Relaxed structures from a DFT study of In on Bi's site in free-standing monolayer BiOCl

They can include metastable forms and reference structures, such as a clean host or a free molecule. Learned potentials proposed many of the starting structures, and made any amorphous part.

A slab (Bi49Cl50InO50, charge +2), relaxed in r2SCAN+rVV10:
150
Lattice="19.2536 0 0 0 19.2536 0 0 0 21" pbc="T T F"
Cl 15.403 -0.001 7.819
Cl 3.84 3.822 7.762
Cl 7.718 3.827 7.835
Cl 11.576 3.842 7.846
Cl 0.056 3.871 7.794
Cl 0.009 7.696 7.845
Cl 3.867 7.732 7.827
Cl 7.717 7.712 7.848
Cl 0.016 11.547 7.834
Cl 15.401 11.534 7.836
Cl 3.86 11.582 7.843
Cl 11.534 11.552 7.844
Cl 0.084 15.436 7.791
Cl 11.525 15.395 7.838
Cl 15.386 15.376 7.831
Cl 3.745 15.519 7.838
Cl 19.204 19.227 7.814
Cl 11.549 19.25 7.843
Cl 3.787 0.039 7.871
Cl 15.444 3.802 7.85
Cl 11.571 7.684 7.851
Cl 15.426 7.66 7.864
Cl 7.675 11.598 7.857
Cl 7.63 15.456 7.878
Cl 7.669 19.242 7.865
Bi 2.068 2.125 9.013
Bi 1.856 17.169 9.128
Bi 17.287 1.834 9.166
Bi 5.838 1.946 9.218
Bi 9.647 1.935 9.205
Bi 13.467 1.923 9.19
Bi 17.385 5.715 9.232
Bi 5.808 5.809 9.223
Bi 9.652 5.783 9.206
Bi 13.498 5.767 9.207
Bi 1.947 5.863 9.203
Bi 1.936 9.629 9.21
Bi 5.788 9.642 9.212
Bi 9.629 9.628 9.215
Bi 13.483 9.607 9.208
Bi 17.328 9.59 9.204
Bi 1.921 13.405 9.195
Bi 17.287 13.432 9.191
Bi 5.774 13.482 9.231
Bi 9.617 13.482 9.209
Bi 13.452 13.451 9.181
Bi 9.608 17.326 9.206
Bi 13.458 17.295 9.183
Bi 17.332 17.332 9.186
Bi 5.727 17.388 9.257
O 3.826 1.91 10.443
O 0.091 1.961 10.375
O 1.979 3.884 10.431
O 1.911 15.385 10.442
O 7.725 1.918 10.488
O 11.563 1.923 10.475
O 15.414 1.894 10.466
O 5.808 3.845 10.454
O 13.511 3.834 10.489
O 17.421 3.756 10.489
O 9.637 3.853 10.478
O 15.446 5.717 10.491
O 0.041 5.775 10.497
O 3.874 5.825 10.455
O 7.716 5.783 10.482
O 11.572 5.766 10.475
O 1.933 7.724 10.486
O 5.806 7.715 10.479
O 9.64 7.7 10.481
O 13.504 7.676 10.481
O 17.342 7.678 10.482
O -0.002 9.622 10.477
O 3.868 9.636 10.48
O 7.71 9.643 10.491
O 11.556 9.618 10.48
O 15.408 9.605 10.482
O 1.931 11.545 10.484
O 13.472 11.539 10.47
O 17.319 11.542 10.467
O 5.777 11.575 10.482
O 9.613 11.568 10.481
O 3.838 13.498 10.499
O 7.666 13.521 10.491
O 11.539 13.475 10.468
O 15.39 13.456 10.455
O 19.249 13.457 10.454
O 9.604 15.409 10.492
O 13.467 15.381 10.459
O 17.318 15.369 10.466
O 5.692 15.472 10.508
O 7.682 17.346 10.494
O 11.551 17.315 10.468
O 15.386 17.306 10.467
O 19.233 17.273 10.476
O 3.699 17.472 10.521
O 9.637 19.248 10.481
O 13.476 19.238 10.46
O 17.3 19.208 10.477
O 5.785 0.032 10.551
O 0.969 0.826 10.716
Bi 15.424 3.84 11.713
Bi 7.726 3.88 11.735
Bi 3.883 7.714 11.748
Bi 11.565 7.692 11.747
Bi 15.421 7.688 11.75
Bi 11.552 11.55 11.742
Bi 15.391 11.529 11.743
Bi 19.207 15.319 11.708
Bi 3.823 15.406 11.728
Bi 11.547 15.397 11.743
Bi 15.369 15.364 11.709
Bi 11.562 19.242 11.745
Bi 15.34 19.218 11.71
Bi 7.774 0.01 11.769
Bi 11.571 3.845 11.756
Bi 0.107 3.864 11.797
Bi 3.845 3.866 11.763
Bi 0.003 7.708 11.759
Bi 7.723 7.717 11.764
Bi 19.237 11.525 11.751
Bi 3.852 11.553 11.77
Bi 7.702 11.556 11.758
Bi 7.706 15.416 11.752
Bi 3.992 0.096 11.864
In 18.922 18.898 11.929
Cl 17.81 1.546 13.137
Cl 5.743 1.891 13.143
Cl 9.647 1.918 13.12
Cl 13.491 1.903 13.11
Cl 13.526 5.726 13.102
Cl 17.394 5.713 13.117
Cl 1.958 5.785 13.102
Cl 5.802 5.793 13.112
Cl 9.643 5.769 13.11
Cl 1.926 9.645 13.114
Cl 5.792 9.65 13.119
Cl 9.63 9.638 13.112
Cl 13.493 9.61 13.105
Cl 17.331 9.62 13.115
Cl 1.92 13.484 13.11
Cl 5.712 13.547 13.112
Cl 9.597 13.508 13.109
Cl 13.477 13.472 13.101
Cl 17.329 13.464 13.107
Cl 9.621 17.325 13.126
Cl 13.473 17.314 13.109
Cl 1.593 17.794 13.104
Cl 2.118 2.21 13.238
Cl 17.344 17.312 13.179
Cl 5.638 17.462 13.163

A slab (Bi49Cl50InO50, charge +2), relaxed in r2SCAN+rVV10:
150
Lattice="19.2536 0 0 0 19.2536 0 0 0 21" pbc="T T F"
Cl 11.545 0.002 7.734
Cl 15.409 0.03 7.698
Cl 0.1 3.777 7.725
Cl 3.816 3.79 7.748
Cl 15.457 3.797 7.739
Cl 11.558 3.856 7.737
Cl 0.005 7.697 7.744
Cl 3.854 7.719 7.745
Cl 11.562 7.689 7.748
Cl 0.015 11.557 7.736
Cl 11.546 11.551 7.74
Cl 15.415 11.551 7.735
Cl 11.54 15.399 7.729
Cl 15.408 15.403 7.717
Cl 0.108 15.464 7.697
Cl 3.826 -0.001 7.822
Cl 7.637 -0.001 7.784
Cl 7.664 3.807 7.759
Cl 7.692 7.699 7.756
Cl 15.431 7.673 7.759
Cl 3.85 11.576 7.752
Cl 7.679 11.581 7.754
Cl 7.644 15.449 7.779
Cl 3.789 15.493 7.757
Cl 0.054 19.25 7.774
Bi 1.919 2.094 9.023
Bi 1.897 17.157 9.044
Bi 9.626 1.94 9.103
Bi 13.464 1.942 9.071
Bi 17.295 1.906 9.081
Bi 5.776 5.783 9.139
Bi 9.631 5.781 9.106
Bi 13.483 5.781 9.103
Bi 1.937 5.857 9.127
Bi 1.927 9.628 9.126
Bi 5.78 9.627 9.119
Bi 9.626 9.625 9.11
Bi 13.485 9.613 9.106
Bi 17.333 9.606 9.111
Bi 1.93 13.406 9.11
Bi 17.304 13.438 9.086
Bi 5.79 13.472 9.129
Bi 9.621 13.479 9.102
Bi 13.459 13.458 9.075
Bi 9.61 17.322 9.101
Bi 13.458 17.31 9.06
Bi 17.325 17.341 9.061
Bi 5.781 1.923 9.152
Bi 17.369 5.765 9.15
Bi 5.735 17.388 9.178
O 1.94 3.872 10.349
O 13.479 15.392 10.35
O 17.334 15.415 10.337
O 15.391 17.317 10.343
O 13.474 19.25 10.339
O 17.228 19.246 10.306
O 9.639 -0.001 10.375
O 7.719 1.919 10.397
O 11.557 1.931 10.365
O 15.398 1.925 10.352
O 5.763 3.82 10.392
O 17.392 3.77 10.389
O 9.629 3.855 10.376
O 13.496 3.853 10.376
O 15.439 5.737 10.385
O 0.023 5.78 10.396
O 3.849 5.811 10.386
O 7.693 5.77 10.385
O 11.56 5.775 10.364
O 1.927 7.724 10.398
O 5.789 7.707 10.389
O 9.627 7.696 10.378
O 13.497 7.683 10.376
O 17.333 7.686 10.383
O 3.859 9.637 10.392
O 7.707 9.635 10.389
O 11.556 9.62 10.372
O 15.409 9.618 10.383
O 19.247 9.627 10.388
O 13.482 11.55 10.363
O 1.926 11.551 10.395
O 5.778 11.566 10.389
O 9.622 11.561 10.374
O 17.321 11.557 10.365
O 3.847 13.488 10.4
O 7.685 13.501 10.385
O 11.549 13.476 10.358
O 15.406 13.483 10.352
O 19.246 13.471 10.355
O 1.924 15.393 10.36
O 5.728 15.444 10.412
O 9.621 15.407 10.377
O 7.705 17.343 10.404
O 11.557 17.321 10.355
O 0.02 17.38 10.357
O 5.804 0.02 10.488
O 0.175 1.757 10.456
O 3.743 1.814 10.459
O 3.731 17.46 10.49
Bi 11.562 -0.001 11.629
Bi 11.559 3.849 11.643
Bi 7.71 3.863 11.645
Bi 15.405 3.854 11.619
Bi 11.555 7.695 11.642
Bi 15.394 11.539 11.641
Bi 11.553 11.552 11.634
Bi 3.866 15.376 11.644
Bi 11.551 15.402 11.632
Bi 15.368 15.383 11.591
Bi 19.197 15.373 11.585
Bi 15.323 19.236 11.594
In 18.915 19.218 11.595
Bi 7.794 0.005 11.68
Bi 0.065 3.754 11.682
Bi 3.818 3.861 11.704
Bi 0 7.679 11.672
Bi 3.868 7.709 11.671
Bi 7.711 7.708 11.659
Bi 15.41 7.697 11.66
Bi 3.861 11.541 11.674
Bi 19.238 11.535 11.656
Bi 7.709 11.551 11.655
Bi 7.717 15.412 11.657
Bi 4.047 0.07 11.847
O 1.606 18.714 12.28
Cl 17.633 1.684 13.027
Cl 9.662 1.925 13.022
Cl 13.489 1.91 13.001
Cl 13.512 5.747 13
Cl 17.355 5.742 13.008
Cl 1.948 5.797 13.004
Cl 5.774 5.78 13.023
Cl 9.64 5.774 13.007
Cl 5.788 9.649 13.025
Cl 9.636 9.634 13.006
Cl 13.494 9.625 13.001
Cl 17.318 9.638 13.012
Cl 1.922 9.653 13.021
Cl 1.91 13.527 13.019
Cl 5.742 13.521 13.022
Cl 9.628 13.495 13.004
Cl 13.499 13.497 12.989
Cl 17.343 13.514 12.996
Cl 9.653 17.322 13.023
Cl 13.491 17.326 12.998
Cl 17.548 17.5 13.001
Cl 5.789 1.937 13.089
Cl 5.784 17.35 13.089
Cl 2.052 2.246 13.175
Cl 1.774 17.396 13.303

A slab (Bi49Cl50InO50, charge +2), relaxed in r2SCAN+rVV10:
150
Lattice="19.2536 0 0 0 19.2536 0 0 0 21" pbc="T T F"
Cl 3.853 0.001 7.816
Cl 3.814 3.803 7.849
Cl 7.683 3.839 7.841
Cl 11.542 3.824 7.829
Cl 15.421 3.819 7.759
Cl 19.201 3.869 7.793
Cl 7.688 7.683 7.845
Cl 11.542 7.71 7.841
Cl 15.393 7.731 7.82
Cl 19.252 7.696 7.841
Cl 3.858 11.534 7.83
Cl 19.244 11.546 7.829
Cl 7.727 11.552 7.838
Cl 11.585 11.599 7.85
Cl 15.4 11.581 7.837
Cl 3.872 15.376 7.826
Cl 7.733 15.396 7.833
Cl 19.178 15.437 7.789
Cl 15.518 15.521 7.833
Cl 0.055 19.228 7.814
Cl 7.709 19.249 7.838
Cl 15.475 0.036 7.868
Cl 3.833 7.66 7.86
Cl 11.632 15.458 7.873
Cl 11.591 19.24 7.861
Bi 17.191 2.12 9.009
Bi 17.398 17.167 9.127
Bi 1.97 1.828 9.165
Bi 5.79 1.921 9.187
Bi 9.611 1.933 9.199
Bi 13.421 1.945 9.213
Bi 1.872 5.709 9.229
Bi 5.759 5.764 9.202
Bi 9.606 5.782 9.2
Bi 13.45 5.806 9.215
Bi 17.31 5.856 9.198
Bi 1.928 9.585 9.199
Bi 5.773 9.605 9.201
Bi 9.627 9.625 9.207
Bi 13.471 9.639 9.204
Bi 17.322 9.625 9.203
Bi 1.97 13.429 9.186
Bi 5.803 13.449 9.175
Bi 17.337 13.403 9.191
Bi 9.639 13.479 9.202
Bi 13.482 13.478 9.224
Bi 1.923 17.326 9.183
Bi 5.8 17.293 9.178
Bi 9.65 17.324 9.199
Bi 13.527 17.384 9.253
O 15.432 1.91 10.44
O 19.168 1.962 10.374
O 13.449 3.844 10.446
O 17.279 3.882 10.429
O 15.384 5.824 10.446
O 0.009 13.455 10.45
O 3.868 13.454 10.45
O 17.348 15.383 10.439
O 13.475 0.03 10.547
O 3.845 1.893 10.465
O 7.696 1.921 10.471
O 11.534 1.915 10.483
O 1.837 3.755 10.489
O 5.748 3.833 10.485
O 9.622 3.851 10.472
O 3.813 5.716 10.487
O 7.687 5.763 10.469
O 11.543 5.782 10.475
O 19.216 5.772 10.493
O 1.916 7.675 10.477
O 5.755 7.674 10.475
O 9.618 7.699 10.473
O 13.451 7.714 10.471
O 17.326 7.723 10.48
O 0.007 9.62 10.472
O 3.851 9.603 10.476
O 7.702 9.617 10.473
O 11.549 9.642 10.483
O 15.391 9.634 10.472
O 1.939 11.54 10.462
O 5.787 11.537 10.463
O 17.328 11.542 10.478
O 9.646 11.567 10.473
O 13.482 11.573 10.474
O 7.719 13.474 10.461
O 11.592 13.519 10.484
O 15.421 13.497 10.493
O 1.941 15.367 10.461
O 5.791 15.38 10.453
O 9.654 15.408 10.485
O 13.566 15.47 10.502
O 0.027 17.271 10.474
O 3.871 17.305 10.462
O 7.707 17.314 10.463
O 11.577 17.345 10.487
O 15.561 17.471 10.52
O 1.958 19.208 10.474
O 5.782 19.236 10.456
O 9.621 19.247 10.476
O 18.289 0.829 10.717
Bi 3.835 3.837 11.71
Bi 11.533 3.879 11.729
Bi 3.836 7.684 11.744
Bi 7.692 7.691 11.74
Bi 15.376 7.71 11.741
Bi 0.021 11.521 11.745
Bi 3.866 11.526 11.737
Bi 7.704 11.547 11.735
Bi 0.05 15.316 11.705
Bi 3.889 15.361 11.704
Bi 7.711 15.394 11.737
Bi 11.549 15.411 11.745
Bi 15.432 15.399 11.725
Bi 3.919 19.215 11.707
Bi 7.698 19.24 11.74
Bi 11.484 0.01 11.764
Bi 7.688 3.843 11.751
Bi 15.414 3.86 11.757
Bi 19.153 3.861 11.795
Bi 0 7.704 11.754
Bi 11.536 7.714 11.756
Bi 15.406 11.548 11.762
Bi 11.554 11.551 11.75
Bi 15.265 0.09 11.861
In 0.336 18.895 11.925
Cl 1.445 1.545 13.134
Cl 5.767 1.902 13.107
Cl 9.613 1.915 13.115
Cl 13.514 1.891 13.139
Cl 1.867 5.716 13.114
Cl 5.735 5.728 13.098
Cl 9.617 5.768 13.104
Cl 13.454 5.795 13.105
Cl 17.299 5.788 13.097
Cl 1.929 9.618 13.109
Cl 5.769 9.61 13.099
Cl 9.629 9.639 13.104
Cl 13.467 9.649 13.111
Cl 17.332 9.642 13.108
Cl 1.931 13.462 13.102
Cl 5.784 13.47 13.095
Cl 9.663 13.509 13.102
Cl 13.547 13.547 13.106
Cl 17.338 13.483 13.104
Cl 5.785 17.313 13.104
Cl 9.638 17.324 13.12
Cl 17.668 17.795 13.103
Cl 17.137 2.217 13.241
Cl 1.914 17.311 13.176
Cl 13.624 17.462 13.159

A slab (Bi49Cl50InO50, charge +2), relaxed in r2SCAN+rVV10:
150
Lattice="19.2536 0 0 0 19.2536 0 0 0 21" pbc="T T F"
Cl 0.001 -0.001 7.842
Cl 11.555 0.006 7.891
Cl 15.374 0.007 7.862
Cl 11.572 3.849 7.905
Cl 15.407 3.846 7.897
Cl 3.877 3.876 7.872
Cl 7.719 3.855 7.883
Cl 19.245 3.879 7.863
Cl 3.854 7.718 7.885
Cl 7.711 7.71 7.894
Cl 11.563 7.691 7.896
Cl 15.405 7.682 7.906
Cl 19.248 7.697 7.892
Cl 11.543 11.541 7.894
Cl 15.4 11.534 7.885
Cl 0.007 11.555 7.893
Cl 3.85 11.571 7.907
Cl 7.691 11.562 7.896
Cl 0.009 15.372 7.863
Cl 3.848 15.405 7.897
Cl 7.683 15.403 7.906
Cl 11.534 15.399 7.884
Cl 15.377 15.376 7.872
Cl 3.881 19.244 7.862
Cl 7.7 19.247 7.89
Bi 1.922 1.922 9.205
Bi 5.786 1.932 9.238
Bi 17.333 1.922 9.243
Bi 1.934 5.787 9.239
Bi 5.783 5.782 9.239
Bi 13.473 13.471 9.24
Bi 17.322 13.468 9.24
Bi 1.922 17.334 9.242
Bi 13.469 17.32 9.239
Bi 17.333 17.333 9.205
Bi 9.635 1.921 9.257
Bi 13.49 1.906 9.257
Bi 9.632 5.774 9.254
Bi 13.477 5.777 9.255
Bi 17.348 5.765 9.258
Bi 1.922 9.635 9.259
Bi 5.775 9.631 9.255
Bi 9.627 9.626 9.253
Bi 13.48 9.622 9.254
Bi 17.332 9.62 9.259
Bi 1.907 13.49 9.259
Bi 5.778 13.476 9.255
Bi 9.623 13.479 9.254
Bi 5.764 17.346 9.257
Bi 9.62 17.331 9.257
O 1.924 0.022 10.46
O 5.771 0.011 10.516
O 9.627 0 10.525
O 0.023 1.923 10.461
O 3.853 1.935 10.488
O 7.701 1.927 10.517
O 11.562 1.924 10.525
O 15.437 1.916 10.526
O 9.631 3.844 10.527
O 13.499 3.841 10.54
O 17.338 3.817 10.527
O 1.936 3.852 10.488
O 5.794 3.851 10.502
O 0.011 5.77 10.517
O 3.852 5.793 10.503
O 7.706 5.782 10.523
O 11.562 5.771 10.531
O 15.413 5.755 10.541
O 1.927 7.7 10.518
O 5.783 7.705 10.524
O 9.633 7.698 10.53
O 13.483 7.691 10.531
O 17.329 7.692 10.527
O 0.001 9.627 10.527
O 3.844 9.63 10.528
O 7.699 9.632 10.531
O 11.555 9.62 10.53
O 15.41 9.623 10.528
O 13.471 11.547 10.524
O 1.925 11.561 10.527
O 5.772 11.561 10.532
O 9.621 11.554 10.53
O 17.327 11.553 10.518
O 3.842 13.498 10.541
O 7.692 13.481 10.531
O 11.548 13.47 10.524
O 15.402 13.46 10.503
O 19.243 13.483 10.518
O 1.916 15.437 10.527
O 5.756 15.412 10.54
O 9.624 15.409 10.527
O 13.461 15.402 10.503
O 17.319 15.401 10.489
O 3.818 17.337 10.526
O 7.693 17.328 10.525
O 11.554 17.326 10.517
O 15.402 17.317 10.489
O 19.231 17.331 10.461
O 13.484 19.242 10.516
O 17.33 19.231 10.461
In 0.001 0.001 11.585
Bi 3.806 0.045 11.766
Bi 7.689 0.002 11.792
Bi 0.045 3.807 11.766
Bi 3.849 3.849 11.779
Bi 11.551 3.838 11.803
Bi 7.698 3.851 11.782
Bi 15.388 3.867 11.769
Bi 0.003 7.689 11.794
Bi 3.853 7.698 11.783
Bi 7.702 7.7 11.79
Bi 11.556 7.698 11.789
Bi 15.415 7.704 11.804
Bi -0.002 11.566 11.794
Bi 3.84 11.55 11.804
Bi 7.7 11.555 11.789
Bi 11.553 11.553 11.79
Bi 15.402 11.557 11.783
Bi 3.868 15.388 11.769
Bi 7.705 15.415 11.803
Bi 11.558 15.402 11.782
Bi 15.408 15.407 11.781
Bi 19.211 15.449 11.766
Bi 15.448 19.211 11.766
Bi 11.566 19.25 11.792
Cl 17.81 1.443 13.143
Cl 5.769 1.936 13.138
Cl 1.991 1.989 13.093
Cl 1.937 5.767 13.139
Cl 5.781 5.78 13.146
Cl 13.472 13.472 13.146
Cl 17.315 13.484 13.139
Cl 13.484 17.316 13.139
Cl 17.262 17.26 13.095
Cl 1.443 17.811 13.145
Cl 9.632 1.927 13.151
Cl 13.489 1.908 13.152
Cl 13.503 5.75 13.158
Cl 9.634 5.771 13.154
Cl 17.344 5.764 13.152
Cl 1.928 9.631 13.153
Cl 5.772 9.632 13.154
Cl 9.627 9.626 13.154
Cl 13.482 9.619 13.154
Cl 17.326 9.621 13.153
Cl 1.91 13.488 13.152
Cl 5.751 13.502 13.158
Cl 9.62 13.481 13.154
Cl 5.766 17.344 13.151
Cl 9.622 17.326 13.151

A slab (Bi49Cl50InO50), relaxed in r2SCAN+rVV10:
150
Lattice="19.2536 0 0 0 19.2536 0 0 0 21" pbc="T T F"
Cl 0.001 -0.002 7.82
Cl 15.371 0.006 7.84
Cl 3.879 3.877 7.85
Cl 19.247 3.881 7.84
Cl 0.007 15.369 7.84
Cl 15.375 15.374 7.85
Cl 3.884 19.245 7.84
Cl 11.552 0.008 7.87
Cl 7.721 3.858 7.864
Cl 11.571 3.851 7.885
Cl 15.403 3.851 7.876
Cl 3.856 7.72 7.864
Cl 7.712 7.712 7.874
Cl 11.562 7.692 7.878
Cl 15.404 7.683 7.885
Cl 19.247 7.699 7.87
Cl 11.541 11.54 7.873
Cl 15.397 11.531 7.864
Cl 0.008 11.552 7.87
Cl 3.851 11.569 7.885
Cl 7.692 11.561 7.878
Cl 3.853 15.4 7.875
Cl 7.685 15.401 7.885
Cl 11.532 15.395 7.864
Cl 7.703 19.246 7.87
Bi 1.919 1.921 9.212
Bi 5.786 1.933 9.239
Bi 17.334 1.921 9.238
Bi 1.934 5.787 9.239
Bi 5.782 5.781 9.247
Bi 13.475 13.472 9.247
Bi 17.322 13.47 9.238
Bi 1.921 17.337 9.236
Bi 13.47 17.32 9.24
Bi 17.335 17.337 9.212
Bi 9.634 1.921 9.263
Bi 13.493 1.906 9.261
Bi 9.632 5.773 9.263
Bi 13.478 5.776 9.261
Bi 17.348 5.763 9.261
Bi 1.923 9.635 9.263
Bi 5.774 9.632 9.263
Bi 9.628 9.627 9.265
Bi 13.48 9.622 9.263
Bi 17.332 9.621 9.263
Bi 1.908 13.494 9.261
Bi 5.777 13.477 9.26
Bi 9.623 13.48 9.263
Bi 5.762 17.346 9.261
Bi 9.621 17.331 9.263
O 1.924 0.022 10.465
O 5.769 0.01 10.517
O 9.627 0 10.526
O 0.024 1.921 10.467
O 3.857 1.934 10.491
O 7.703 1.925 10.518
O 11.561 1.923 10.527
O 15.429 1.915 10.527
O 9.632 3.848 10.528
O 13.5 3.845 10.542
O 17.34 3.824 10.526
O 1.935 3.856 10.491
O 5.791 3.856 10.502
O 0.011 5.768 10.517
O 3.857 5.79 10.503
O 7.708 5.78 10.523
O 11.559 5.768 10.532
O 15.409 5.754 10.541
O 1.926 7.703 10.518
O 5.781 7.708 10.524
O 9.632 7.701 10.53
O 13.486 7.694 10.532
O 17.331 7.694 10.527
O 0.001 9.627 10.527
O 3.848 9.632 10.528
O 7.701 9.632 10.53
O 11.553 9.621 10.53
O 15.406 9.622 10.527
O 13.474 11.545 10.523
O 1.924 11.561 10.527
O 5.768 11.559 10.531
O 9.622 11.552 10.53
O 17.329 11.551 10.518
O 3.845 13.5 10.541
O 7.695 13.485 10.531
O 11.547 13.472 10.523
O 15.398 13.463 10.502
O 19.244 13.486 10.517
O 1.915 15.429 10.526
O 5.755 15.408 10.542
O 9.623 15.405 10.528
O 13.464 15.397 10.503
O 17.321 15.398 10.49
O 3.826 17.338 10.525
O 7.695 17.329 10.527
O 11.551 17.328 10.518
O 15.398 17.318 10.491
O 19.231 17.334 10.467
O 13.486 19.242 10.517
O 17.33 19.231 10.467
In 0.002 0 11.582
Bi 3.81 0.044 11.759
Bi 7.689 0.003 11.788
Bi 0.043 3.811 11.759
Bi 11.55 3.841 11.8
Bi 3.851 3.851 11.773
Bi 7.699 3.851 11.782
Bi 15.39 3.865 11.764
Bi 0.005 7.691 11.788
Bi 3.853 7.698 11.783
Bi 7.702 7.701 11.791
Bi 11.555 7.699 11.793
Bi 15.413 7.705 11.8
Bi 3.841 11.55 11.8
Bi 7.7 11.554 11.793
Bi 11.553 11.553 11.791
Bi 15.403 11.557 11.782
Bi 19.25 11.566 11.788
Bi 3.865 15.39 11.763
Bi 7.706 15.412 11.8
Bi 11.558 15.401 11.783
Bi 15.405 15.404 11.774
Bi 19.212 15.446 11.757
Bi 11.564 19.248 11.788
Bi 15.445 19.213 11.758
Cl 1.989 1.986 13.109
Cl 17.262 17.261 13.112
Cl 17.807 1.445 13.156
Cl 5.77 1.934 13.16
Cl 9.632 1.927 13.174
Cl 13.492 1.909 13.176
Cl 1.936 5.767 13.16
Cl 5.78 5.78 13.17
Cl 9.635 5.771 13.178
Cl 13.502 5.751 13.18
Cl 17.343 5.761 13.176
Cl 1.927 9.631 13.174
Cl 5.771 9.634 13.178
Cl 9.626 9.626 13.179
Cl 13.483 9.618 13.178
Cl 17.327 9.621 13.174
Cl 1.91 13.49 13.176
Cl 5.751 13.501 13.18
Cl 9.619 13.481 13.179
Cl 13.472 13.472 13.17
Cl 17.316 13.483 13.16
Cl 5.764 17.342 13.176
Cl 9.622 17.326 13.174
Cl 13.483 17.315 13.16
Cl 1.446 17.808 13.155

A slab (Bi49Cl50InO50, charge +1, net moment 1 μB), relaxed in r2SCAN+rVV10:
150
Lattice="19.2536 0 0 0 19.2536 0 0 0 21" pbc="T T F"
Cl 0.002 19.251 7.832
Cl 11.554 0.007 7.882
Cl 15.374 0.006 7.853
Cl 15.407 3.848 7.886
Cl 3.876 3.876 7.861
Cl 7.72 3.856 7.874
Cl 11.571 3.85 7.896
Cl 19.246 3.878 7.852
Cl 3.852 7.719 7.873
Cl 7.711 7.711 7.884
Cl 11.563 7.69 7.887
Cl 15.407 7.681 7.896
Cl 19.248 7.698 7.881
Cl 11.542 11.54 7.884
Cl 15.401 11.532 7.874
Cl 0.008 11.554 7.881
Cl 3.849 11.571 7.896
Cl 7.691 11.562 7.887
Cl 0.008 15.373 7.853
Cl 3.85 15.404 7.885
Cl 7.684 15.403 7.896
Cl 11.534 15.399 7.874
Cl 15.376 15.376 7.862
Cl 3.882 19.245 7.851
Cl 7.701 19.247 7.881
Bi 1.922 1.924 9.205
Bi 5.785 1.932 9.239
Bi 17.334 1.922 9.244
Bi 1.935 5.787 9.239
Bi 5.784 5.782 9.241
Bi 13.474 13.473 9.242
Bi 17.323 13.472 9.241
Bi 1.921 17.336 9.242
Bi 13.471 17.32 9.242
Bi 17.333 17.336 9.207
Bi 9.636 1.922 9.26
Bi 13.491 1.907 9.259
Bi 9.632 5.773 9.257
Bi 13.478 5.776 9.259
Bi 17.348 5.766 9.257
Bi 1.922 9.636 9.259
Bi 5.775 9.631 9.257
Bi 9.628 9.626 9.258
Bi 13.48 9.623 9.258
Bi 17.331 9.622 9.259
Bi 1.908 13.491 9.258
Bi 5.777 13.478 9.258
Bi 9.624 13.479 9.258
Bi 5.764 17.348 9.257
Bi 9.62 17.331 9.259
O 1.924 0.021 10.461
O 5.77 0.011 10.515
O 9.627 0 10.525
O 0.022 1.923 10.461
O 3.856 1.934 10.488
O 7.702 1.927 10.517
O 11.561 1.924 10.526
O 15.435 1.916 10.527
O 9.631 3.847 10.527
O 13.5 3.844 10.54
O 17.339 3.819 10.526
O 1.936 3.854 10.488
O 5.792 3.854 10.502
O 0.012 5.767 10.516
O 3.854 5.792 10.502
O 7.707 5.781 10.522
O 11.562 5.771 10.53
O 15.411 5.754 10.54
O 1.926 7.701 10.516
O 5.78 7.707 10.522
O 9.634 7.699 10.529
O 13.484 7.693 10.53
O 17.331 7.693 10.525
O 0.001 9.627 10.526
O 3.846 9.63 10.527
O 7.7 9.633 10.529
O 11.554 9.619 10.528
O 15.409 9.622 10.526
O 13.474 11.545 10.522
O 1.924 11.561 10.526
O 5.771 11.56 10.53
O 9.62 11.553 10.529
O 17.328 11.553 10.517
O 3.844 13.5 10.54
O 7.694 13.483 10.53
O 11.547 13.472 10.523
O 15.4 13.461 10.502
O 19.243 13.486 10.517
O 1.917 15.435 10.526
O 5.755 15.41 10.539
O 9.624 15.407 10.527
O 13.461 15.4 10.502
O 17.319 15.399 10.49
O 3.821 17.338 10.525
O 7.694 17.329 10.526
O 11.553 17.328 10.518
O 15.399 17.319 10.491
O 19.233 17.333 10.464
O 13.485 19.243 10.517
O 17.332 19.232 10.464
In 0.003 0.003 11.582
Bi 3.809 0.046 11.762
Bi 7.69 0.002 11.789
Bi 0.046 3.811 11.761
Bi 11.552 3.839 11.803
Bi 3.852 3.852 11.776
Bi 7.699 3.853 11.78
Bi 15.39 3.867 11.766
Bi 0.003 7.692 11.789
Bi 3.854 7.699 11.78
Bi 7.702 7.701 11.791
Bi 11.555 7.699 11.788
Bi 15.415 7.705 11.802
Bi -0.002 11.566 11.79
Bi 3.84 11.551 11.802
Bi 7.7 11.554 11.788
Bi 11.553 11.553 11.792
Bi 15.401 11.557 11.781
Bi 3.867 15.39 11.765
Bi 7.705 15.414 11.802
Bi 11.558 15.4 11.781
Bi 15.409 15.406 11.779
Bi 19.214 15.45 11.763
Bi 15.446 19.212 11.764
Bi 11.565 19.25 11.79
Cl 17.81 1.441 13.149
Cl 5.768 1.935 13.148
Cl 1.986 1.98 13.097
Cl 1.935 5.766 13.148
Cl 17.315 13.483 13.148
Cl 13.483 17.32 13.149
Cl 17.264 17.262 13.102
Cl 1.446 17.803 13.147
Cl 9.631 1.928 13.162
Cl 13.491 1.911 13.163
Cl 5.779 5.779 13.156
Cl 9.634 5.771 13.165
Cl 13.503 5.75 13.168
Cl 17.343 5.759 13.162
Cl 1.927 9.63 13.162
Cl 5.77 9.633 13.165
Cl 9.626 9.626 13.165
Cl 13.484 9.617 13.165
Cl 17.328 9.621 13.162
Cl 1.91 13.491 13.163
Cl 5.75 13.503 13.167
Cl 9.619 13.481 13.165
Cl 13.472 13.47 13.156
Cl 5.762 17.342 13.162
Cl 9.622 17.328 13.162
